Relaxed structures from a DFT study of the Σ51 (772)[1-10] symmetric tilt grain boundary in bcc Nb

They can include metastable forms and reference structures, such as a clean host or a free molecule. Learned potentials proposed many of the starting structures, and made any amorphous part.

The cleaved cell (Nb170), relaxed in r2SCAN:
170
Lattice="9.3435 0 0 4.6718 11.7956 0 0 0 41.0114" pbc="T T F"
Nb 3.491 3.184 6.955
Nb 8.165 3.181 6.956
Nb 5.829 4.74 7.114
Nb 10.497 4.738 7.11
Nb 3.489 6.25 7.396
Nb 8.16 6.251 7.4
Nb 10.496 7.947 7.694
Nb 5.823 7.951 7.699
Nb 8.162 9.489 7.92
Nb 12.834 9.49 7.915
Nb 5.828 11.135 8.213
Nb 10.5 11.129 8.212
Nb 3.493 0.913 8.538
Nb 8.164 0.917 8.538
Nb 1.156 2.52 8.818
Nb 5.828 2.523 8.822
Nb 3.49 4.174 9.33
Nb 8.163 4.177 9.334
Nb 5.826 5.786 9.611
Nb 10.496 5.783 9.605
Nb 3.488 7.412 9.867
Nb 8.161 7.414 9.871
Nb 5.825 9.062 10.142
Nb 10.498 9.057 10.137
Nb 8.165 10.672 10.434
Nb 12.831 10.67 10.427
Nb 1.154 0.493 10.8
Nb 5.829 0.491 10.8
Nb 3.495 2.07 11.184
Nb 8.161 2.075 11.19
Nb 10.5 3.644 11.596
Nb 5.828 3.652 11.604
Nb 3.488 5.284 11.888
Nb 8.162 5.292 11.901
Nb 5.822 6.928 12.137
Nb 10.5 6.926 12.13
Nb 3.478 8.539 12.408
Nb 8.172 8.541 12.411
Nb 5.825 10.167 12.666
Nb 10.501 10.173 12.681
Nb 8.172 11.784 13.062
Nb 12.828 11.783 13.062
Nb 1.159 1.581 13.497
Nb 5.825 1.58 13.514
Nb 3.488 3.195 13.863
Nb 8.164 3.189 13.881
Nb 5.821 4.799 14.2
Nb 10.5 4.822 14.187
Nb 8.169 6.464 14.447
Nb 3.477 6.475 14.454
Nb 5.819 8.122 14.667
Nb 10.498 8.156 14.706
Nb 8.175 9.741 14.971
Nb 12.819 9.735 14.972
Nb 5.815 11.333 15.316
Nb 10.517 11.342 15.367
Nb 3.509 1.19 15.785
Nb 8.151 1.195 15.799
Nb 5.815 2.734 16.226
Nb 1.165 2.761 16.178
Nb 3.49 4.307 16.503
Nb 8.168 4.28 16.524
Nb 5.827 5.914 16.642
Nb 10.505 5.937 16.673
Nb 8.165 7.605 16.855
Nb 3.487 7.67 16.879
Nb 5.813 9.321 17.297
Nb 10.497 9.463 17.486
Nb 8.091 10.99 17.535
Nb 12.888 11.026 17.583
Nb 1.211 0.859 17.987
Nb 5.755 0.798 18.113
Nb 3.492 2.25 18.816
Nb 8.182 2.147 18.91
Nb 5.826 3.817 18.914
Nb 10.508 3.852 18.909
Nb 8.165 5.436 18.935
Nb 3.494 5.472 18.932
Nb 5.802 6.981 19.002
Nb 10.519 7.038 19.013
Nb 8.084 8.78 19.234
Nb 3.557 8.894 19.335
Nb 5.451 11.291 20.034
Nb 11.691 11.353 20.117
Nb 8.594 11.279 20.186
Nb 10.451 8.884 20.909
Nb 5.92 8.772 21.002
Nb 3.483 7.037 21.238
Nb 8.199 6.98 21.249
Nb 5.818 2.138 21.33
Nb 8.171 3.817 21.334
Nb 3.489 3.853 21.34
Nb 5.834 5.435 21.319
Nb 10.505 5.48 21.323
Nb 1.16 2.259 21.438
Nb 8.251 0.79 22.114
Nb 3.437 0.853 22.221
Nb 10.458 11.014 22.642
Nb 5.907 10.975 22.686
Nb 12.851 9.438 22.772
Nb 8.188 9.311 22.945
Nb 5.833 7.595 23.397
Nb 10.515 7.669 23.379
Nb 3.493 5.944 23.588
Nb 8.173 5.923 23.617
Nb 5.831 4.275 23.734
Nb 10.507 4.308 23.754
Nb 3.487 2.744 24.044
Nb 8.184 2.72 24
Nb 1.148 1.181 24.428
Nb 5.846 1.175 24.424
Nb 8.182 11.319 24.904
Nb 12.833 11.324 24.859
Nb 5.827 9.725 25.26
Nb 10.524 9.723 25.27
Nb 3.507 8.139 25.565
Nb 8.176 8.112 25.6
Nb 5.831 6.447 25.828
Nb 10.519 6.475 25.821
Nb 8.18 4.788 26.049
Nb 3.493 4.807 26.06
Nb 5.835 3.178 26.34
Nb 10.509 3.192 26.364
Nb 3.491 1.57 26.722
Nb 8.181 1.569 26.706
Nb 10.518 11.748 27.132
Nb 5.831 11.751 27.146
Nb 12.858 10.145 27.545
Nb 8.166 10.144 27.561
Nb 5.831 8.53 27.861
Nb 10.523 8.527 27.873
Nb 3.497 6.894 28.134
Nb 8.174 6.9 28.13
Nb 5.832 5.269 28.349
Nb 10.505 5.264 28.376
Nb 3.489 3.635 28.662
Nb 8.173 3.644 28.655
Nb 1.16 2.03 29.011
Nb 5.841 2.034 28.999
Nb 3.474 0.448 29.402
Nb 8.21 0.445 29.406
Nb 10.52 10.641 29.758
Nb 5.841 10.64 29.852
Nb 8.15 9.029 30.131
Nb 12.873 9.023 30.134
Nb 5.833 7.399 30.402
Nb 10.508 7.418 30.425
Nb 3.493 5.778 30.66
Nb 8.168 5.784 30.657
Nb 5.832 4.165 30.94
Nb 10.505 4.129 30.954
Nb 3.501 2.52 31.288
Nb 8.173 2.524 31.288
Nb 5.843 0.949 31.595
Nb 1.171 0.862 31.782
Nb 8.226 11.069 32.089
Nb 12.808 11.066 32.09
Nb 5.843 9.448 32.432
Nb 10.515 9.513 32.368
Nb 3.522 7.86 32.637
Nb 8.144 7.87 32.629
Nb 5.826 6.259 32.868
Nb 10.499 6.252 32.88
Nb 3.516 4.664 33.148
Nb 8.144 4.666 33.141
Nb 10.509 3.127 33.425
Nb 5.84 3.053 33.51
Nb 3.584 1.497 33.741
Nb 8.104 1.493 33.745
Nb 5.848 0.044 34.057

The cleaved cell (Nb170), relaxed in r2SCAN:
170
Lattice="9.3435 0 0 4.6718 11.7956 0 0 0 41.0114" pbc="T T F"
Nb 7.978 0.023 6.796
Nb 5.944 1.453 6.968
Nb 3.621 3.102 7.403
Nb 8.289 3.069 7.397
Nb 5.911 4.627 7.598
Nb 10.581 4.802 7.62
Nb 3.507 6.209 7.885
Nb 8.128 6.245 7.89
Nb 10.419 7.903 8.127
Nb 5.808 7.92 8.157
Nb 8.074 9.448 8.332
Nb 12.779 9.525 8.39
Nb 5.769 11.11 8.658
Nb 10.484 11.066 8.688
Nb 3.558 0.884 9.014
Nb 8.166 0.962 9.18
Nb 1.288 2.517 9.325
Nb 5.882 2.537 9.475
Nb 3.545 4.142 9.829
Nb 8.228 4.164 9.82
Nb 5.833 5.787 10.095
Nb 10.517 5.78 10.101
Nb 3.454 7.427 10.34
Nb 8.137 7.403 10.356
Nb 5.81 9.044 10.632
Nb 10.437 9.037 10.629
Nb 8.126 10.656 10.906
Nb 12.826 10.645 10.992
Nb 1.201 0.465 11.304
Nb 5.815 0.473 11.395
Nb 3.506 2.067 11.739
Nb 8.223 2.053 11.742
Nb 5.855 3.651 12.127
Nb 10.537 3.65 12.096
Nb 3.498 5.286 12.401
Nb 8.166 5.28 12.399
Nb 5.803 6.919 12.629
Nb 10.482 6.916 12.615
Nb 3.453 8.544 12.897
Nb 8.146 8.538 12.902
Nb 5.827 10.161 13.186
Nb 10.481 10.165 13.215
Nb 8.173 11.775 13.602
Nb 12.843 11.77 13.61
Nb 1.181 1.584 14.024
Nb 5.838 1.586 14.065
Nb 3.495 3.212 14.398
Nb 8.188 3.196 14.416
Nb 5.825 4.804 14.71
Nb 10.508 4.833 14.696
Nb 3.468 6.493 14.947
Nb 8.167 6.464 14.933
Nb 5.815 8.126 15.16
Nb 10.481 8.17 15.207
Nb 8.162 9.745 15.494
Nb 12.82 9.741 15.489
Nb 5.82 11.335 15.852
Nb 10.513 11.342 15.899
Nb 3.508 1.199 16.326
Nb 8.165 1.192 16.329
Nb 5.824 2.732 16.748
Nb 1.174 2.768 16.709
Nb 3.494 4.324 17.009
Nb 8.174 4.293 17.028
Nb 5.827 5.93 17.145
Nb 10.506 5.961 17.177
Nb 8.164 7.612 17.362
Nb 3.485 7.682 17.382
Nb 5.81 9.326 17.815
Nb 10.49 9.465 17.998
Nb 8.085 10.994 18.07
Nb 12.885 11.03 18.113
Nb 1.215 0.868 18.529
Nb 5.75 0.805 18.641
Nb 3.494 2.269 19.325
Nb 8.184 2.151 19.432
Nb 5.83 3.828 19.425
Nb 10.511 3.868 19.421
Nb 8.164 5.447 19.443
Nb 3.494 5.49 19.441
Nb 5.799 6.99 19.512
Nb 10.517 7.053 19.523
Nb 8.08 8.783 19.755
Nb 3.553 8.9 19.85
Nb 5.422 11.291 20.566
Nb 11.664 11.363 20.642
Nb 8.563 11.291 20.719
Nb 10.445 8.9 21.429
Nb 5.918 8.787 21.526
Nb 3.48 7.049 21.75
Nb 5.817 2.153 21.849
Nb 8.173 3.828 21.843
Nb 5.833 5.446 21.825
Nb 10.506 5.485 21.831
Nb 8.199 6.996 21.763
Nb 1.159 2.263 21.947
Nb 3.49 3.86 21.851
Nb 8.245 0.8 22.64
Nb 3.438 0.864 22.757
Nb 5.904 10.99 23.219
Nb 10.453 11.028 23.173
Nb 12.848 9.454 23.288
Nb 8.186 9.328 23.473
Nb 5.834 7.608 23.913
Nb 10.515 7.674 23.89
Nb 3.494 5.943 24.092
Nb 8.172 5.927 24.117
Nb 5.832 4.284 24.237
Nb 10.504 4.311 24.258
Nb 8.18 2.733 24.517
Nb 3.486 2.753 24.575
Nb 1.139 1.186 24.967
Nb 5.848 1.189 24.951
Nb 8.182 11.33 25.438
Nb 12.823 11.337 25.39
Nb 5.818 9.739 25.793
Nb 10.527 9.731 25.794
Nb 3.501 8.14 26.074
Nb 8.179 8.127 26.105
Nb 5.838 6.461 26.327
Nb 10.513 6.471 26.321
Nb 3.499 4.809 26.565
Nb 8.175 4.796 26.554
Nb 5.838 3.182 26.859
Nb 10.499 3.188 26.876
Nb 3.491 1.569 27.249
Nb 8.169 1.568 27.25
Nb 5.813 11.762 27.685
Nb 10.519 11.761 27.687
Nb 8.171 10.153 28.099
Nb 12.84 10.151 28.085
Nb 5.832 8.53 28.371
Nb 10.515 8.529 28.377
Nb 3.499 6.901 28.627
Nb 8.177 6.906 28.636
Nb 5.841 5.269 28.854
Nb 10.502 5.26 28.864
Nb 3.494 3.637 29.15
Nb 8.166 3.639 29.151
Nb 1.123 2.044 29.544
Nb 5.864 2.048 29.538
Nb 3.496 0.461 29.913
Nb 8.164 0.457 30.016
Nb 5.803 10.645 30.332
Nb 10.535 10.646 30.339
Nb 12.844 9.016 30.643
Nb 8.172 9.043 30.657
Nb 5.839 7.395 30.896
Nb 10.508 7.393 30.901
Nb 8.171 5.74 31.159
Nb 3.5 5.77 31.15
Nb 5.831 4.124 31.453
Nb 10.504 4.12 31.458
Nb 3.492 2.545 31.754
Nb 8.163 2.468 31.929
Nb 1.194 0.875 32.254
Nb 5.787 0.881 32.256
Nb 8.165 11.12 32.554
Nb 12.836 11.057 32.628
Nb 5.811 9.472 32.862
Nb 10.534 9.477 32.865
Nb 3.503 7.863 33.099
Nb 8.176 7.857 33.108
Nb 5.821 6.254 33.353
Nb 10.524 6.252 33.355
Nb 8.168 4.7 33.602
Nb 3.497 4.637 33.684
Nb 1.23 3.081 33.909
Nb 5.754 3.085 33.904
Nb 3.48 1.622 34.216
